Relaxed structures: amorphous Ge12Sn5S45Te38

A learned potential made each cell by melting and quenching, and DFT then relaxed it at 0 K.

A cell of the glass, with its volume free (12 Ge, 45 S, 5 Sn and 38 Te atoms), relaxed in r2SCAN+rVV10:
100
Lattice="14.4175 0 0 0 14.4175 0 0 0 14.4175" pbc="T T T"
S 6.738 7.955 0.037
S 4.314 10.603 0.101
Ge 2.793 6.728 0.223
Ge 8.845 8.006 0.719
Ge 14.415 4.349 0.758
Te 6.897 0.573 1.119
Ge 6.062 9.748 1.177
S 12.315 0.34 1.29
Te 9.072 2.413 1.323
S 4.401 5.704 1.438
S 7.726 11.203 1.43
S 4.96 1.877 1.487
S 0.892 2.522 1.643
S 7.785 4.346 1.628
S 1.718 8.182 1.561
Ge 3.188 9.84 1.865
S 13.754 5.819 2.28
S 1.819 11.45 2.587
S 8.687 8.058 2.988
Te 12.201 9.136 3.02
Te 2.988 4.724 3.131
S 4.967 9.193 3.077
Te 13.836 13.859 3.235
Ge 8.684 10.282 3.251
S 10.771 11.103 3.342
S 11.714 2.866 3.653
Te 4.153 1.484 3.78
S 4.789 13.564 3.897
Sn 13.596 4.305 4.176
Ge 2.899 12.414 4.315
Te 6.992 4.877 4.415
Te 14.099 9.888 4.815
Te 12.024 0.83 4.927
Te 10.811 6.351 5.033
Te 2.825 6.718 5.055
Te 7.051 11.18 5.102
Te 7.016 2.29 5.249
S 1.323 13.73 5.234
S 0.875 2.948 5.3
Te 8.533 13.493 5.413
S 13.066 6.05 5.802
S 3.441 10.889 5.816
Te 7.051 8.396 6.553
Te 9.512 2.352 6.935
Te 11.989 12.341 6.858
Te 3.725 5.251 7.181
Te 6.537 5.616 7.16
Te 13.967 2.443 7.251
Te 9.803 5.054 7.303
Te 1.609 11.928 7.279
Te 13.246 9.134 7.382
Te 9.609 8.646 7.533
Te 9.564 13.177 7.934
S 0.792 7.982 8.132
Te 5.183 13.642 8.25
Te 3.538 1.401 8.393
S 4.135 8.825 8.431
Te 13.653 13.223 8.889
S 6.999 11.224 8.991
Te 0.67 4.097 9.22
Te 5.507 3.059 9.407
Te 2.134 9.848 9.417
Te 13.131 5.958 9.722
Ge 5.545 9.82 9.885
Sn 8.839 9.68 10.072
S 13.501 11.176 10.226
Te 11.579 3.867 10.717
S 1.635 13.283 10.797
S 7.873 0.028 10.902
Te 3.356 6.36 10.941
S 10.716 7.961 10.919
S 6.911 8.354 10.871
Te 9.077 4.972 11.02
Sn 5.652 13.177 10.988
S 4.069 10.982 11.065
S 10.16 11.503 11.12
Te 4.088 3.776 11.658
Te 0.13 8.496 11.968
Ge 8.644 12.795 12.134
S 1.236 2.144 12.305
S 7.998 3.169 12.296
S 12.717 14.395 12.3
Ge 2.308 0.225 12.4
Sn 14.382 12.239 12.41
S 4.507 0.444 12.459
S 6.784 11.758 12.703
S 3.954 7.604 12.914
Ge 11.021 7.971 13.111
S 1.302 10.25 13.051
Te 6.448 4.343 13.671
S 1.367 5.34 13.677
S 13.134 7.594 13.709
S 12.76 3.519 13.959
Ge 11.73 13.35 14.029
Sn 14.12 1.379 14.115
S 12.727 11.427 14.123
S 9.528 13.562 14.082
S 9.991 9.658 14.184
S 1.319 13.696 14.226
S 10.011 6.311 14.307

A cell of the glass, with its volume free (12 Ge, 45 S, 5 Sn and 38 Te atoms), relaxed in r2SCAN+rVV10:
100
Lattice="14.5284 0 0 0 14.5284 0 0 0 14.5284" pbc="T T T"
S 9.953 6.05 0.201
S 2.403 4.774 0.301
Te 12.338 10.92 0.483
Te 4.674 13.82 0.536
S 14.494 2.212 0.981
Te 7.023 3.158 0.96
S 13.385 6.061 1.276
Ge 12.325 2.019 1.532
Sn 9.699 3.898 1.531
S 1.235 8.338 1.747
S 8.957 14.406 1.716
S 7.331 11.534 1.937
S 2.13 10.071 2.299
S 12.643 14.441 2.292
Te 5.624 9.912 2.41
Ge 10.64 13.808 3.024
S 1.766 6.91 3.15
Te 7.262 7.771 3.126
Te 2.619 13.644 3.148
S 11.459 3.254 3.156
Te 7.086 13.712 3.186
S 10.853 11.598 3.293
Te 4.963 4.994 3.51
Te 3.713 2.58 3.647
S 8.947 5.361 3.707
Te 0.464 11.371 3.698
S 13.54 9.401 4.072
Te 4.516 12.361 4.63
Te 14.182 1.928 4.682
S 7.521 2 4.681
Sn 0.184 7.487 4.924
Te 7.332 4.222 5.074
S 10.565 8.49 5.063
S 10.242 14.316 5.196
S 12.95 5.822 5.386
Ge 10.365 12.061 5.438
Te 1.789 3.415 5.525
S 6.932 7.898 5.528
S 14.248 14.259 5.567
S 8.283 11.251 5.738
Ge 8.72 9.096 6.134
Te 2.993 9.248 6.385
Ge 11.508 7.039 6.515
Te 5.383 14.255 6.575
S 12.001 11.598 6.803
S 1.513 7.431 6.942
Te 1.33 11.284 7.335
Sn 12.48 14.06 7.317
S 9.933 5.81 7.562
S 12.341 2.191 7.724
Te 3.653 2.739 8.229
S 8.714 9.135 8.348
S 8.609 2.796 8.355
S 12.216 8.087 8.397
Te 5.771 12.321 8.523
S 10.282 14.089 8.533
S 0.933 0.553 8.799
Te 7.307 0.737 8.904
Ge 10.491 1.74 8.905
S 3.415 5.007 8.956
Ge 10.118 7.526 8.999
S 14.318 4.749 9.053
S 14.117 13.566 9.139
S 6.722 6.27 9.749
Te 0.727 10.079 9.701
Sn 14.159 2.413 9.763
Te 5.238 8.195 9.929
Ge 1.623 4.865 10.318
Te 5.169 1.66 10.385
Te 11.429 10.874 10.351
Te 3.661 13.03 10.37
Te 7.044 10.128 10.77
S 10.894 2.407 11.005
Te 3.119 10.446 11.09
S 9.698 7.225 11.158
S 12.611 1.365 11.366
S 1.467 3.017 11.514
S 1.753 6.691 11.649
Ge 6.533 5.481 11.818
Te 10.113 12.781 11.844
S 8.302 4.144 11.877
Ge 10.78 9.014 12.063
S 4.641 4.378 12.271
Te 1.324 14.067 12.373
S 13.015 4.624 12.675
S 12.637 7.939 12.728
Te 6.762 13.421 13.05
Te 7.737 2.116 13.106
Ge 3.258 5.909 13.117
Te 14.5 10.096 13.388
Te 6.588 10.655 13.463
Te 3.201 1.139 13.736
Te 11.908 13.419 13.749
Te 6.641 7.141 13.878
S 4.288 7.733 13.91
Ge 12.055 6.138 14.027
Te 9.644 10.042 14.225
S 10.885 2.311 14.439
Te 1.57 12.144 14.356
Sn 0.047 4.383 14.487

A cell of the glass, with its volume free (12 Ge, 45 S, 5 Sn and 38 Te atoms), relaxed in r2SCAN+rVV10:
100
Lattice="14.6101 0 0 0 14.6101 0 0 0 14.6101" pbc="T T T"
Te 9.318 9.907 0
Te 12.864 4.16 0.06
S 9.169 14.077 0.107
S 1.519 1.829 0.543
S 7.058 6.623 0.516
S 1.585 5.966 0.802
S 4.622 14.119 0.839
Te 9.408 7.17 0.85
S 0.924 12.775 0.947
Te 9.491 3.802 1.129
S 11.952 12.265 1.512
Ge 13.608 13.77 1.566
Te 12.695 6.437 1.706
Te 7.325 10.773 1.711
Ge 10.052 13.41 2.041
S 1.49 9.135 2.099
S 7.444 3.042 2.231
Ge 2.055 2.088 2.674
S 3.64 3.68 2.775
Ge 1.774 4.952 2.759
Sn 1.782 11.424 2.802
S 4.69 7.484 3.139
S 0.33 3.341 3.348
S 4.151 11.673 3.341
S 8.769 12.058 3.259
S 13.613 0.423 3.409
S 10.465 0.543 3.378
Ge 2.621 8.096 3.729
Sn 8.261 1.425 3.821
S 2.609 0.293 3.904
Te 11.276 9.838 4.009
S 1.434 6.357 4.426
S 6.399 0.05 4.533
S 13.241 8.337 4.515
Ge 0.622 14.148 4.642
S 0.46 11.944 4.739
Ge 5.621 7.56 5.206
Ge 4.193 10.641 5.328
S 7.445 6.281 5.372
S 2.499 9.239 5.634
S 6.201 9.69 5.602
S 4.985 3.099 5.807
S 8.525 2.339 6.092
S 10.177 9.92 6.109
S 11.693 13.216 6.211
Ge 6.453 1.49 6.259
Te 12.639 4.794 6.305
S 0.471 0.285 6.737
S 4.324 6.716 6.808
Te 12.905 7.654 6.776
Sn 6.03 4.987 6.925
S 3.934 12.112 6.996
Te 0.55 4.196 7.168
Ge 11.582 11.224 7.274
S 13.566 10.297 7.542
Ge 13.011 14.376 7.565
S 12.168 1.765 8.01
Te 3.675 0.416 8.067
S 6.094 0.454 8.209
Te 0.932 6.595 8.528
S 3.273 2.657 8.711
Te 2.667 10.891 8.668
Te 7.706 8.335 9.04
S 10.136 7.574 9.065
S 10.298 11.34 9.123
Te 14.244 2.329 9.402
S 13.48 13.287 9.477
Te 9.161 3.735 9.607
Te 6.487 4.23 9.582
Te 6.403 11.951 9.788
Te 4.828 9.577 9.903
Te 3.146 5.732 9.997
Te 13.029 9.312 10.183
Ge 11.429 12.85 10.285
Te 12.518 4.494 10.434
S 9.991 14.565 10.357
Te 2.226 2.951 10.99
Te 10.067 6.112 10.975
S 0.668 9.126 11.007
S 11.038 1.183 11.634
Te 1.845 0.121 11.684
Te 5.978 0.318 11.733
Te 7.643 8.873 11.696
S 7.76 11.442 11.685
S 11.74 12.123 12.371
Te 14.198 5.179 12.518
Te 3.742 7.476 12.71
Te 11.636 8.485 12.678
Te 6.74 5.633 12.946
Te 0.677 10.769 12.855
S 5.26 2.179 13.115
Te 8.779 3.546 13.114
Te 3.418 11.446 13.114
Sn 11.268 14.21 13.49
Te 6.073 12.989 13.841
Sn 3.341 0.852 13.882
Te 3.768 5.293 14.354
S 13.182 0.619 14.548
Te 13.639 8.459 14.595
Te 4.639 9.423 14.592

A cell of the glass, with its volume free (12 Ge, 45 S, 5 Sn and 38 Te atoms), relaxed in r2SCAN+rVV10:
100
Lattice="14.5462 0 0 0 14.5462 0 0 0 14.5462" pbc="T T T"
S 5.545 14.165 0.251
Te 4.441 7.192 0.355
S 8.073 11.666 0.367
S 13.859 12.487 0.429
S 10.645 4.656 0.49
Ge 1.523 13.139 0.517
Sn 0.315 10.272 0.634
Te 12.57 1.521 0.694
S 7.647 2.519 0.945
Te 13.095 6.975 0.879
Te 1.691 1.32 1.506
Ge 8.774 0.701 1.592
S 9.537 8.676 1.582
S 2.312 11.272 1.595
Te 1.685 4.408 2.012
S 7.42 5.763 2.127
S 13.521 8.952 2.184
Ge 9.087 10.813 2.159
Ge 5.569 0.285 2.411
S 10.982 11.988 2.398
Sn 9.225 3.838 2.451
S 10.554 1.567 2.619
Te 5.225 2.837 2.839
Ge 8.938 7.138 3.09
S 7.579 14.188 3.124
Te 13.759 4.705 3.228
Te 14.132 0.656 3.347
S 10.598 5.767 3.55
S 4.211 13.606 3.67
S 7.75 11.094 3.909
S 13.8 11.557 4.412
S 3.401 2.512 4.475
S 4.398 6.139 4.528
Ge 11.566 11.428 4.471
S 8.204 3.114 4.626
Te 2.057 6.798 4.843
S 7.783 7.77 4.934
Te 14.251 2.746 5.142
S 10.875 9.403 5.131
Ge 4.076 0.57 5.316
S 13.939 8.104 5.457
Ge 8.676 9.798 5.452
S 10.775 13.077 5.75
Te 10.261 2.928 5.904
Ge 14.436 10.227 6.087
S 2.098 10.639 6.064
S 2.372 14.349 6.529
S 5.874 0.899 6.601
Ge 4.858 6.134 6.693
Ge 2.7 8.561 6.681
Te 7.008 13.299 6.703
S 6.729 4.92 6.929
Te 12.768 7.036 7.346
S 4.866 8.315 7.276
Te 8.566 6.399 7.377
S 8.085 10.421 7.428
S 14.161 5.106 7.563
S 13.84 0.003 7.65
S 5.179 12.016 7.704
Sn 12.156 12.786 7.729
S 3.534 4.778 7.896
S 13.333 10.655 7.989
Ge 3.524 13.431 8.193
Te 9.403 2.199 8.291
S 1.545 8.363 8.611
Sn 1.6 5.962 8.72
Te 10.08 9.225 9.214
S 2.252 11.981 9.337
Te 9.037 4.84 9.714
S 3.969 0.392 9.796
S 11.43 5.367 9.795
Te 14.534 14.525 9.948
Te 10.639 13.214 9.962
S 6.529 2.858 10.32
Te 1.59 2.993 10.345
Te 7.105 13.263 10.57
Te 13.434 2.404 10.78
Te 12.443 8.716 10.946
S 1.543 5.321 11.047
Te 6.51 6.999 11.073
Te 4.242 8.59 11.094
S 4.784 3.652 11.155
Sn 3.38 13.064 11.255
Te 8.429 9.036 11.398
Te 7.543 1.143 11.768
Te 12.534 12.497 11.869
S 5.518 12.235 12.049
Te 11.753 6.151 12.082
S 1.567 12.661 12.754
Te 9.974 3.634 13.032
Te 11.353 10.256 12.991
S 0.754 8.941 13.219
S 11.047 1.392 13.315
Te 0.308 1.884 13.485
Te 4.865 3.504 13.546
Te 4.66 9.579 13.606
Te 3.843 0.927 13.691
Te 7.053 6.385 14.127
Te 9.433 13.606 14.201
Te 1.15 6.745 14.467

A cell of the glass, with its volume free (12 Ge, 45 S, 5 Sn and 38 Te atoms), relaxed in r2SCAN+rVV10:
100
Lattice="14.551 0 0 0 14.551 0 0 0 14.551" pbc="T T T"
Ge 5.891 13.957 0.043
Te 3.463 8.903 0.068
Te 9.579 13.586 0.322
S 2.356 2.026 0.42
Ge 4.426 2.808 0.945
Te 13.937 9.98 1.037
Te 9.118 2.424 1.26
Te 1.84 6.295 1.272
S 5.966 1.24 1.365
S 5.504 12.338 1.547
Te 6.611 8.455 1.554
Te 3.276 13.27 1.926
Te 10.336 9.679 2.212
S 0.343 4.576 2.305
Ge 1.799 2.911 2.417
Te 11.569 2.927 2.465
S 11.803 12.955 2.73
Te 7.632 6.332 2.833
Te 14.067 12.214 2.753
S 3.852 3.547 3.024
Sn 0.939 8.319 3.274
S 2.509 10.203 3.337
Te 10.312 7.25 3.355
S 0.789 1.422 3.773
Te 4.25 6.746 4.104
S 13.254 8.672 4.346
S 3.291 13.314 4.307
S 10.879 4.235 4.377
Te 10.411 11.493 4.405
S 5.916 11.057 4.711
S 4.142 0.526 4.929
S 1.963 6.787 4.914
Sn 4.154 9.385 4.982
S 9.677 0.753 5.066
Ge 2.229 1.545 5.495
S 7.471 3.314 5.507
Ge 9.69 2.862 5.73
S 9.019 9.712 5.999
Te 11.666 14.161 6.045
S 2.643 3.65 6.124
Te 14.375 11.997 6.405
Ge 7.221 10.85 6.492
Te 13.732 9.274 6.586
S 13.734 3.221 6.719
S 7.004 14.387 6.796
S 6.825 6.852 6.923
S 1.209 0.415 7.141
Te 6.184 4.682 7.125
Te 9.638 6.572 7.11
S 2.929 9.312 7.076
S 12.107 6.336 7.231
S 8.165 12.782 7.259
S 3.805 12.677 7.426
Ge 1.035 4.018 7.656
S 10.33 3.063 7.87
Ge 12.227 4.254 7.973
S 1.03 6.212 8.014
S 4.533 1.614 8.299
S 6.272 9.926 8.308
Ge 4.168 10.667 8.321
Ge 5.339 14.065 8.25
Te 10.661 9.531 8.587
Te 10.995 14.008 8.717
Ge 2.423 1.183 8.874
Te 14.356 12.152 9.217
S 12.926 0.634 9.592
S 1.464 3.041 9.626
Te 7.461 4.051 9.745
Te 8.846 6.376 9.838
Te 1.054 9.812 9.934
Te 4.542 5.468 10.058
S 12.572 4.542 10.159
Te 12.639 8.11 10.167
Te 1.894 6.567 10.257
S 6.009 13.409 10.257
S 3.389 10.503 10.4
Te 9.049 10.458 10.504
S 2.4 14.413 10.648
Sn 12.218 2.354 11.157
Sn 5.68 7.987 11.283
Ge 4.511 0.092 11.418
Te 11.405 11.958 11.82
S 9.977 1.76 11.879
S 5.374 2.009 11.968
Sn 3.474 3.73 12.36
S 7.354 6.543 12.646
Te 11.871 8.706 12.726
S 3.628 7.369 12.773
S 13.9 2.51 12.906
Te 13.814 13.054 13.008
Te 9.161 3.552 13.293
S 4.149 13.456 13.277
S 7.729 13.932 13.336
Te 0.422 6.248 13.411
Te 8.158 8.502 13.774
Te 1.481 10.769 13.937
S 10.246 11.468 13.929
Te 12.287 6.237 13.959
S 5.03 4.51 14.287
Te 13.233 0.762 14.424

A cell of the glass, with its volume free (12 Ge, 45 S, 5 Sn and 38 Te atoms), relaxed in r2SCAN+rVV10:
100
Lattice="14.5023 0 0 0 14.5023 0 0 0 14.5023" pbc="T T T"
Te 1.845 6.389 0.015
Te 13.695 13.601 0.016
Te 4.906 6.661 0.081
S 2.827 14.059 0.381
Te 8.116 6.528 0.571
Te 9.488 2.519 0.804
S 4.11 10.461 1.477
S 12.631 12.177 1.566
Te 10.193 12.698 1.563
Te 4.69 3.766 1.691
Ge 6.103 11.387 1.723
S 7.62 9.732 1.939
Te 7.765 0.758 2.13
S 14.17 1.553 2.29
Te 10.521 5.699 2.518
Te 2.106 4.362 2.558
S 1.764 8.64 2.559
Te 10.662 8.464 2.838
Te 13.704 8.615 2.756
Te 13.326 5.355 3.039
S 11.255 0.76 3.256
Te 4.7 1.353 3.383
Te 0.947 14.447 3.483
Te 5.178 6.605 3.71
S 6.512 12.327 3.74
Ge 8.142 10.786 3.832
S 10.203 11.652 3.813
Te 12.707 2.703 4.072
Te 9.232 0.726 4.498
S 2.515 1.376 4.589
Sn 2.674 9.242 4.686
S 2.864 11.71 4.786
Te 7.385 4.717 4.895
Te 2.738 5.442 5.112
S 4.953 8.611 5.107
Ge 13.795 9.189 5.341
Te 10.326 4.227 5.433
S 8.083 9.38 5.561
S 13.721 11.424 5.593
Te 6.088 2.5 5.846
S 12.038 8.092 6.137
Te 14.473 4.884 6.273
S 1.128 8.54 6.407
Ge 3.294 12.062 6.909
S 7.697 13.233 6.938
Te 13.842 0.523 7.073
S 4.156 14.154 7.074
Sn 8.483 10.967 7.34
S 10.821 11.36 7.485
Te 10.286 2.424 7.65
Ge 14.202 11.557 7.789
Ge 11.614 9.344 7.944
S 5.013 11 7.911
Te 1.557 1.702 8.133
Ge 5.81 13.087 8.127
Te 6.366 6.673 8.359
Te 3.423 5.889 8.531
S 1.81 11.66 8.501
Te 7.284 2.58 8.699
S 13.204 13.344 8.67
S 11.655 3.989 8.886
Te 0.449 5.459 8.885
S 10.325 7.837 8.943
S 13.521 9.781 9.012
S 4.742 2.506 9.264
S 3.256 8.103 9.492
S 7.608 10.31 9.471
S 0.701 3.132 9.848
Te 7.863 4.991 9.982
S 9.83 13.542 9.985
S 6.236 13.781 10.207
Ge 9.201 9.022 10.481
Ge 4.714 0.849 10.699
Ge 11.783 3.055 10.928
Sn 5.449 7.834 10.874
S 12.771 1.06 11.116
S 2.687 0.016 11.208
Ge 10.669 0.325 11.514
S 9.723 2.4 11.507
S 7.99 7.595 11.641
S 10.564 10.251 11.679
S 4.175 11.247 11.711
Sn 8.711 12.19 11.895
S 5.735 9.981 12.094
S 12.687 4.563 12.262
S 4.996 5.842 12.34
Te 13.938 11.924 12.341
Te 1.933 8.395 12.366
Te 1.768 4.424 12.477
S 5.215 1.59 12.78
Ge 3.112 0.952 13.198
Te 10.484 5.396 13.193
S 10.287 13.681 13.373
S 12.008 7.372 13.74
S 1.503 2.436 13.791
Te 7.536 3.995 14.104
Te 1.008 10.421 14.061
Sn 3.808 11.956 14.059
Te 10.637 9.136 14.442
S 6.221 12.731 14.498
